Relaxed structures: Fm-3m CaS(100) on Fm-3m Na2O(111)

5 cells of CaS(100) on 6 of Na2O(111), with [011] along [10-1]; the film is strained by −0.2% and −3.9% in the plane and +0.9% along its normal. The learned potential PET-MAD placed the film on the substrate, for up to three pairs of terminations. DFT then relaxed up to 6 Å on each side of the interface, with the rest of the substrate held and the rest of the film rigid, and the same atoms of each slab alone.

The interface (35 Ca, 72 Na, 36 O and 35 S atoms), relaxed in r2SCAN+rVV10:
178
Lattice="3.8615 0 0 0 20.065 0 0 0 50.4" pbc="T T F"
Na 1.936 3.339 6.53
Na 0.006 6.683 6.53
Na 1.936 10.027 6.53
Na 0.006 13.372 6.53
Na 1.936 16.716 6.53
Na 0.006 20.06 6.53
O 1.936 1.113 7.352
O 0.005 4.457 7.352
O 1.936 7.802 7.352
O 0.005 11.146 7.352
O 1.936 14.49 7.352
O 0.005 17.834 7.352
Na 0.006 2.228 8.158
Na 1.937 5.572 8.158
Na 0.006 8.916 8.158
Na 1.937 12.261 8.158
Na 0.006 15.605 8.158
Na 1.937 18.949 8.158
Na 1.931 1.112 9.735
Na 0 4.456 9.735
Na 1.931 7.8 9.735
Na 0 11.145 9.735
Na 1.931 14.489 9.735
Na 0 17.833 9.735
O 0.003 2.228 10.514
O 1.934 5.572 10.514
O 0.003 8.917 10.514
O 1.934 12.261 10.514
O 0.003 15.605 10.514
O 1.934 18.949 10.514
Na 0 0 11.302
Na 1.931 3.344 11.302
Na 0 6.688 11.302
Na 1.931 10.033 11.302
Na 0 13.377 11.302
Na 1.931 16.721 11.302
Na 0 2.229 12.879
Na 1.931 5.574 12.879
Na 0 8.918 12.879
Na 1.931 12.262 12.879
Na 0 15.606 12.879
Na 1.931 18.95 12.879
O 0 0 13.667
O 1.931 3.344 13.667
O 0 6.688 13.667
O 1.931 10.033 13.667
O 0 13.377 13.667
O 1.931 16.721 13.667
Na 1.931 1.115 14.455
Na 0 4.459 14.455
Na 1.931 7.803 14.455
Na 0 11.147 14.455
Na 1.931 14.491 14.455
Na 0 17.836 14.455
Na 0 0 16.032
Na 1.931 3.344 16.032
Na 0 6.688 16.032
Na 1.931 10.033 16.032
Na 0 13.377 16.032
Na 1.931 16.721 16.032
O 1.931 1.115 16.82
O 0 4.459 16.82
O 1.931 7.803 16.82
O 0 11.147 16.82
O 1.931 14.491 16.82
O 0 17.836 16.82
Na 0 2.229 17.608
Na 1.931 5.574 17.608
Na 0 8.918 17.608
Na 1.931 12.262 17.608
Na 0 15.606 17.608
Na 1.931 18.95 17.608
Na 3.861 4.446 19.143
Na 1.93 1.094 19.175
Na 1.93 7.838 19.152
Na 3.861 11.153 19.207
Na 3.861 17.807 19.217
Na 1.93 14.507 19.276
O 1.93 5.557 19.865
O 3.861 8.932 19.893
O 3.861 2.158 19.955
O 1.93 12.303 20.076
O 3.861 15.611 20.087
O 1.93 18.975 20.056
Na 1.93 3.342 20.649
Na 3.861 6.671 20.622
Na 1.93 10.057 20.776
Na 3.861 20.02 20.754
Na 3.861 13.293 20.886
Na 1.93 16.821 20.878
Na 1.929 5.601 22.168
Na 3.86 8.772 22.199
Na 3.86 2.272 22.296
Na 3.861 15.743 22.425
O 1.929 3.421 22.893
O 3.86 6.633 22.935
Na 1.93 12.066 22.897
Na 1.93 19.129 22.911
O 1.929 9.793 23.027
O 1.93 16.754 23.192
Na 3.859 4.532 23.705
O 0 0.204 23.894
Na 1.93 7.588 23.904
O 0 13.064 23.953
Na 1.931 1.617 24.14
Na 3.86 10.494 24.128
Na 1.931 14.566 24.189
Na 3.86 17.829 24.255
Ca 0.002 12.652 26.219
Ca 0.002 0.358 26.267
S 1.934 10.477 26.562
S 1.933 18.412 26.61
S 1.934 2.463 26.695
S 1.934 6.463 26.701
S 1.933 14.557 26.841
Ca 0.003 4.447 26.941
Ca 0.003 8.486 26.896
Ca 0.002 16.465 27.035
S 0.003 0.434 29.549
Ca 1.934 10.562 29.517
Ca 1.934 2.382 29.566
S 0.003 4.455 29.639
Ca 1.934 6.479 29.625
S 0.003 8.491 29.613
S 0.003 12.492 29.585
Ca 1.934 14.443 29.638
Ca 1.934 18.551 29.575
S 0.003 16.514 29.69
Ca 0.003 0.45 32.46
S 1.934 2.457 32.46
Ca 0.003 4.463 32.46
S 1.934 6.47 32.46
Ca 0.003 8.476 32.46
S 1.934 10.483 32.46
Ca 0.003 12.489 32.46
S 1.934 14.496 32.46
Ca 0.003 16.502 32.46
S 1.934 18.509 32.46
S 0.003 0.45 35.327
Ca 1.934 2.457 35.327
S 0.003 4.463 35.327
Ca 1.934 6.47 35.327
S 0.003 8.476 35.327
Ca 1.934 10.483 35.327
S 0.003 12.489 35.327
Ca 1.934 14.496 35.327
S 0.003 16.502 35.327
Ca 1.934 18.509 35.327
Ca 0.003 0.45 38.194
S 1.934 2.457 38.194
Ca 0.003 4.463 38.194
S 1.934 6.47 38.194
Ca 0.003 8.476 38.194
S 1.934 10.483 38.194
Ca 0.003 12.489 38.194
S 1.934 14.496 38.194
Ca 0.003 16.502 38.194
S 1.934 18.509 38.194
S 0.006 0.451 41.036
S 0.006 4.464 41.036
S 0.006 8.477 41.036
S 0.006 12.49 41.036
S 0.006 16.503 41.036
Ca 1.939 2.458 41.068
Ca 1.939 6.471 41.068
Ca 1.939 10.484 41.068
Ca 1.939 14.497 41.068
Ca 1.939 18.51 41.068
Ca 0.007 0.449 43.85
S 1.937 2.456 43.935
Ca 0.007 4.462 43.85
S 1.937 6.469 43.935
Ca 0.007 8.475 43.85
S 1.937 10.482 43.935
Ca 0.007 12.488 43.85
S 1.937 14.495 43.935
Ca 0.007 16.501 43.85
S 1.937 18.508 43.935

The strained slab of Fm-3m CaS(100) alone (35 Ca and 35 S atoms), relaxed in r2SCAN+rVV10:
70
Lattice="3.8615 0 0 0 20.065 0 0 0 30.24" pbc="T T F"
S 1.936 2.454 6.511
S 1.936 6.467 6.511
S 1.936 10.479 6.511
S 1.936 14.492 6.511
S 1.936 18.506 6.511
Ca 0.005 0.447 6.606
Ca 0.005 4.46 6.606
Ca 0.005 8.473 6.606
Ca 0.005 12.486 6.606
Ca 0.005 16.499 6.606
S 0.004 0.448 9.404
Ca 1.935 2.454 9.382
S 0.004 4.461 9.404
Ca 1.935 6.467 9.382
S 0.004 8.474 9.404
Ca 1.935 10.48 9.382
S 0.004 12.487 9.404
Ca 1.935 14.493 9.382
S 0.004 16.5 9.404
Ca 1.935 18.506 9.382
Ca 0.004 0.449 12.25
S 1.935 2.456 12.25
Ca 0.004 4.462 12.25
S 1.935 6.469 12.25
Ca 0.004 8.475 12.25
S 1.935 10.482 12.25
Ca 0.004 12.488 12.25
S 1.935 14.495 12.25
Ca 0.004 16.501 12.25
S 1.935 18.508 12.25
S 0.004 0.449 15.118
Ca 1.935 2.456 15.118
S 0.004 4.462 15.118
Ca 1.935 6.469 15.118
S 0.004 8.475 15.118
Ca 1.935 10.482 15.118
S 0.004 12.488 15.118
Ca 1.935 14.495 15.118
S 0.004 16.501 15.118
Ca 1.935 18.508 15.118
Ca 0.004 0.449 17.985
S 1.935 2.456 17.985
Ca 0.004 4.462 17.985
S 1.935 6.469 17.985
Ca 0.004 8.475 17.985
S 1.935 10.482 17.985
Ca 0.004 12.488 17.985
S 1.935 14.495 17.985
Ca 0.004 16.501 17.985
S 1.935 18.508 17.985
S 0.007 0.45 20.827
S 0.007 4.463 20.827
S 0.007 8.476 20.827
S 0.007 12.489 20.827
S 0.007 16.502 20.827
Ca 1.94 2.457 20.858
Ca 1.94 6.47 20.858
Ca 1.94 10.483 20.858
Ca 1.94 14.496 20.858
Ca 1.94 18.509 20.858
Ca 0.007 0.448 23.641
Ca 0.007 4.46 23.641
Ca 0.007 8.473 23.641
Ca 0.007 12.486 23.641
Ca 0.007 16.5 23.641
S 1.938 2.454 23.726
S 1.938 6.467 23.726
S 1.938 10.48 23.726
S 1.938 14.493 23.726
S 1.938 18.506 23.726
